Relaxed point defects in Zn3TeS2 (Cc)

Each is one defect in a periodic cell, named by the atoms that it adds and removes. Nearby atoms may have rearranged, and its site needn't be the most stable one. Unless it was free, the lattice is the bulk crystal's, which may come from another functional.

One interstitial Mn atom (MnS16Te8Zn24, charge +3, atomic moments summing to 3.8 μB), loosely relaxed in r2SCAN:
49
Lattice="-5.7241 5.9734 6.4965 -5.7241 -5.9734 6.4965 8.0595 5.9734 6.4905" pbc="T T T"
Zn -0.86 2.817 3.213
Zn -1.228 -0.966 3.297
S -2.111 1.019 4.096
S 1.324 3.047 4.096
Zn -1.923 -2.667 6.419
Zn -2.232 0.883 6.439
Zn 1.462 3.14 6.468
Zn -1.91 4.74 6.625
Zn 4.723 4.745 6.649
Zn -5.46 -1.231 6.68
Te 0.193 1.029 7.347
S -3.242 -1.004 7.357
S -3.258 2.915 7.368
S 3.636 2.865 7.355
S 0.248 4.949 7.352
Mn -4.452 4.848 8.107
Zn -3.401 -0.992 9.74
Zn 3.724 2.821 9.723
Zn 0.045 4.988 9.716
Zn 0.257 8.752 9.728
Zn -3.105 2.757 9.855
Zn 3.724 7.148 9.921
Zn -6.596 1.189 9.962
Zn 0.271 1.2 9.952
Zn -3.142 7.205 9.969
S 2.484 9.014 10.505
Te -7.819 -1.034 10.567
Te -0.923 -1.03 10.566
S -4.375 0.973 10.603
S 2.51 0.994 10.557
S -7.845 3.04 10.594
S -0.931 3.062 10.618
Te 2.513 4.951 10.572
S -0.939 6.935 10.593
Te -4.406 4.96 10.749
Zn 2.459 8.967 12.794
Zn 2.331 1.044 12.871
Zn -4.536 0.938 12.966
Zn -0.837 3.145 12.991
Zn -1.109 6.915 12.953
Zn -4.302 4.755 13.456
Te -2.069 1.011 13.822
Te -8.897 1.09 13.788
S -5.545 2.873 13.849
S 1.366 2.9 13.837
Te 1.355 6.933 13.846
S 1.368 10.941 13.798
S -2.059 4.961 13.854
Zn -2.228 5.007 16.222

One interstitial Mn atom (MnS16Te8Zn24, charge +1, atomic moments summing to 3.8 μB), loosely relaxed in r2SCAN:
49
Lattice="-5.7241 5.9734 6.4965 -5.7241 -5.9734 6.4965 8.0595 5.9734 6.4905" pbc="T T T"
Zn -1.125 -1.002 3.172
Zn -0.895 2.856 3.189
S -2.11 1.002 3.957
S 1.275 2.982 4.177
Zn -2.268 1.039 6.204
Zn -5.684 -4.979 6.492
Zn -5.458 3.159 6.476
Zn 1.427 3.192 6.56
Zn -5.46 -1.144 6.713
Zn -2.018 4.8 6.695
Zn 4.86 4.803 6.73
S -3.199 -0.934 7.345
Te 0.204 1.019 7.346
S -3.231 2.9 7.338
S 3.634 2.927 7.359
S 0.197 4.99 7.391
Mn -2.18 0.767 8.836
Zn 3.741 2.849 9.728
Zn 0.311 8.777 9.713
Zn -3.192 2.892 9.835
Zn 0.073 5.04 9.758
Zn -3.567 -1.06 9.928
Zn -6.655 1.215 9.94
Zn -3.132 7.176 9.922
Zn 3.681 7.191 9.876
Zn 0.36 1.256 10.008
Te -7.834 -1.019 10.608
Te -0.928 -1.035 10.619
S 2.55 1.014 10.611
S -7.848 3.089 10.61
S -0.919 3.102 10.632
Te -4.406 4.989 10.612
Te 2.532 4.972 10.616
S -0.924 6.995 10.616
S 2.491 9.047 10.596
S -4.443 1.008 10.664
Zn -4.549 0.973 13.026
Zn -7.718 3.181 12.976
Zn -0.816 3.196 13.009
Zn -1.099 6.965 12.976
Zn -4.276 4.749 13.198
Te -8.949 1.061 13.846
Te -2.07 1.061 13.804
S 1.389 2.94 13.834
S 1.388 10.964 13.812
S -5.533 2.922 13.859
S -2.066 5.001 13.86
Te 1.365 7.03 13.853
Zn -2.235 5.007 16.223

One interstitial Mn atom (MnS16Te8Zn24, charge -1, atomic moments summing to 3.6 μB), loosely relaxed in r2SCAN:
49
Lattice="-5.7241 5.9734 6.4965 -5.7241 -5.9734 6.4965 8.0595 5.9734 6.4905" pbc="T T T"
Zn -0.975 -0.942 3.29
Zn -0.849 2.904 3.266
S -2.043 1.045 4.003
S 1.305 3.126 4.213
Zn -2.316 1.154 6.304
Zn -5.5 3.247 6.438
Zn -5.705 -4.965 6.482
Zn 1.391 3.263 6.562
Zn -5.54 -1.149 6.668
Zn -2.115 4.86 6.704
S -3.232 -0.972 6.889
Zn 4.818 4.829 6.958
S -3.343 3.002 7.229
Te 0.246 1.011 7.304
S 3.582 2.925 7.422
S 7.094 5.038 7.391
S 0.096 4.987 7.467
Mn -1.792 -0.318 8.568
Zn -2.741 1.844 9.418
Zn 3.673 2.863 9.787
Zn -0.045 5.003 9.834
Zn 0.295 8.762 9.811
Zn -6.722 1.231 9.943
Zn 3.763 7.188 9.937
Zn 0.221 1.216 9.993
Zn -3.277 7.156 10.032
Zn -3.623 -0.71 10.071
S -7.886 3.125 10.511
Te -4.248 4.796 10.5
Te -7.887 -0.994 10.602
S 2.494 1.02 10.609
Te 2.454 5.011 10.58
S -0.997 6.997 10.646
S 2.508 9.035 10.578
S -0.903 3.085 10.743
Te -0.773 -1.101 10.877
S -4.679 1.168 10.926
Zn -7.718 3.125 12.845
Zn -4.249 4.764 13.05
Zn -1.1 6.983 13.004
Zn -0.817 3.2 13.052
Zn -4.722 1.027 13.193
Te 1.373 7.062 13.847
Te -8.986 1.125 13.897
Te -2.152 1.093 13.87
S 1.382 2.949 13.889
S -2.073 5.017 13.874
S -5.594 3.041 13.958
Zn -2.277 5.026 16.218

One interstitial Mn atom (MnS16Te8Zn24, charge -3, atomic moments summing to 2.2 μB), loosely relaxed in r2SCAN:
49
Lattice="-5.7241 5.9734 6.4965 -5.7241 -5.9734 6.4965 8.0595 5.9734 6.4905" pbc="T T T"
Zn -1.138 -0.999 3.25
Zn -0.945 2.819 3.195
S 1.237 3.063 3.934
S -2.169 0.982 4.066
Zn 1.534 3.105 6.302
Zn -2.38 0.998 6.406
Zn -5.622 -4.986 6.597
Zn -5.546 3.154 6.6
Zn -2.017 4.859 6.663
Zn -5.486 -1.154 6.784
Zn 4.777 5.008 6.77
S 0.282 4.899 7.192
S -3.221 -0.997 7.329
Te 0.067 0.988 7.295
S -3.293 2.949 7.286
S 7.055 5.026 7.376
Te -3.265 6.928 7.579
S 3.911 3.087 7.67
Zn 0.048 4.885 9.545
Zn -3.23 2.763 9.639
Zn -3.454 -0.999 9.683
Zn 0.306 8.781 9.687
Zn 3.663 7.177 9.814
Zn 0.189 1.105 9.888
Zn 3.748 2.863 9.934
Zn -6.679 1.17 9.988
S -0.856 6.905 10.203
S -1.032 2.974 10.337
Te -4.385 4.915 10.538
Te -7.947 -1.052 10.574
Te -0.999 -1.105 10.642
S -4.415 0.958 10.579
S 2.385 1.083 10.727
S -7.825 3.06 10.727
Te 2.458 4.986 10.652
S 2.426 8.965 10.732
Zn -3.019 7.169 11.2
Zn -0.835 6.209 12.538
Zn -0.527 3.875 12.658
Zn -4.454 0.941 12.972
Zn -7.834 3.014 13.076
Zn -4.545 4.684 13.117
Te -1.996 1.36 13.732
Mn -2.859 7.182 13.682
S -5.62 2.795 13.826
S 1.416 2.9 13.875
Te 1.332 7.015 13.925
S -2.593 4.936 14.245
Zn -2.477 5.02 16.483

One interstitial Mn atom (MnS16Te8Zn24, charge -2, atomic moments summing to 2.9 μB), loosely relaxed in r2SCAN:
49
Lattice="-5.7241 5.9734 6.4965 -5.7241 -5.9734 6.4965 8.0595 5.9734 6.4905" pbc="T T T"
Zn -1.033 2.858 3.122
Zn -1.171 -1.019 3.224
S 1.13 3.097 3.827
S -2.149 0.986 4.053
Zn 1.435 3.052 6.214
Zn -2.338 0.971 6.389
Zn -5.629 -4.989 6.539
Zn -5.483 3.158 6.547
Zn -2.062 4.869 6.709
Zn -5.52 -1.17 6.768
Zn 4.837 4.752 6.802
S 0.243 4.88 7.198
S -3.26 -0.978 7.329
S -3.259 2.914 7.312
S 7.087 4.999 7.355
Te 0.027 0.972 7.493
S 3.801 3.028 7.822
Zn 0.146 4.878 9.54
Zn 0.373 8.789 9.608
Zn -3.47 -0.991 9.682
Zn -3.193 2.792 9.683
Zn 3.665 7.156 9.916
Zn -6.649 1.205 9.955
Zn 0.139 1.116 10.08
Zn 3.797 2.818 10.06
S -0.743 6.89 10.177
Te -4.425 4.913 10.442
Te -7.893 -0.998 10.62
S -4.396 0.984 10.574
S -0.999 3.083 10.598
Te -1.022 -1.173 10.681
S 2.414 0.988 10.679
Te 2.489 4.956 10.683
S 2.482 9.017 10.663
S -7.778 3.058 10.763
Zn -3.156 7.226 11.16
Zn -0.946 7.052 12.481
Zn -4.562 0.952 12.964
Zn -0.947 3.226 12.965
Zn -4.303 4.847 13.009
Zn -7.747 3.085 13.113
Mn -3.027 7.117 13.635
Te -2.101 1.05 13.828
S 1.263 2.923 13.773
S -5.482 2.955 13.773
Te 1.312 7.017 13.856
Te -8.987 1.034 14.002
S -2.154 4.94 14.017
Zn -2.309 5.004 16.327

One interstitial Mn atom (MnS16Te8Zn24, atomic moments summing to 3 μB), loosely relaxed in r2SCAN:
49
Lattice="-5.7241 5.9734 6.4965 -5.7241 -5.9734 6.4965 8.0595 5.9734 6.4905" pbc="T T T"
Zn -0.887 2.898 3.24
Zn -0.989 -0.958 3.279
S -2.063 1.032 3.975
S 1.265 3.031 4.232
Zn -2.299 1.14 6.248
Zn -5.718 -4.964 6.489
Zn -5.502 3.217 6.486
Zn 1.387 3.27 6.573
Zn -5.579 -1.147 6.676
Zn -2.105 4.855 6.718
S -3.268 -0.907 6.979
Zn 4.815 4.832 6.966
Te 0.218 1.03 7.322
S -3.301 2.955 7.28
S 3.58 2.932 7.41
S 0.117 5.027 7.43
S 7.089 5.031 7.387
Mn -1.811 -0.31 8.603
Zn -2.796 2.025 9.484
Zn 3.696 2.868 9.777
Zn -0.016 5.041 9.794
Zn 0.298 8.785 9.802
Zn 3.731 7.199 9.944
Zn -6.696 1.238 9.955
Zn 0.316 1.243 9.991
Zn -3.249 7.123 10.017
Zn -3.618 -0.909 10.068
Te -4.265 4.791 10.523
Te -7.869 -0.989 10.623
S 2.539 1.02 10.615
S -7.874 3.12 10.556
Te 2.461 5.005 10.596
S -0.98 7.012 10.644
S 2.504 9.049 10.615
S -0.914 3.079 10.663
S -4.567 1.083 10.812
Te -0.774 -1.027 10.861
Zn -7.752 3.162 12.89
Zn -0.856 3.203 13.011
Zn -1.12 6.979 13
Zn -4.658 1.047 13.125
Zn -4.28 4.761 13.073
Te -8.995 1.122 13.894
Te -2.139 1.102 13.871
S 1.344 2.946 13.863
S -5.604 3.018 13.941
S -2.093 5.018 13.868
Te 1.349 7.058 13.861
Zn -2.252 5.016 16.221

One interstitial Mn atom (MnS16Te8Zn24, charge +2, atomic moments summing to 4.5 μB), loosely relaxed in r2SCAN:
49
Lattice="-5.7241 5.9734 6.4965 -5.7241 -5.9734 6.4965 8.0595 5.9734 6.4905" pbc="T T T"
Zn -0.863 2.815 3.224
Zn -1.205 -0.969 3.293
S -2.112 1.011 4.099
S 1.327 3.055 4.1
Zn -1.926 -2.666 6.423
Zn -2.228 0.878 6.436
Zn 1.462 3.144 6.469
Zn -1.913 4.736 6.619
Zn 4.716 4.754 6.646
Zn -5.462 -1.229 6.661
S -3.246 -1.002 7.366
Te 0.191 1.046 7.36
S -3.254 2.896 7.37
S 3.638 2.862 7.36
S 0.246 4.955 7.351
Mn -4.445 4.828 8.089
Zn -3.385 -0.988 9.743
Zn 3.721 2.821 9.725
Zn 0.055 4.989 9.711
Zn 0.253 8.753 9.721
Zn -3.098 2.752 9.844
Zn 0.262 1.196 9.943
Zn 3.721 7.135 9.908
Zn -6.595 1.191 9.953
Zn -3.137 7.209 9.953
S 2.483 9.015 10.503
Te -7.823 -1.039 10.578
Te -0.917 -1.044 10.582
S -4.375 0.974 10.606
S 2.504 0.993 10.562
S -7.844 3.047 10.6
S -0.928 3.07 10.62
Te 2.508 4.934 10.586
S -0.937 6.935 10.595
Te -4.392 4.951 10.74
Zn 2.42 8.969 12.784
Zn 2.328 1.046 12.873
Zn -4.519 0.94 12.965
Zn -0.839 3.144 12.988
Zn -1.105 6.915 12.953
Zn -4.308 4.768 13.437
Te -2.066 1.027 13.834
Te -8.905 1.096 13.795
S -5.541 2.872 13.844
S 1.364 2.901 13.849
S 1.365 10.947 13.805
S -2.063 4.962 13.857
Te 1.348 6.94 13.864
Zn -2.226 5.009 16.22
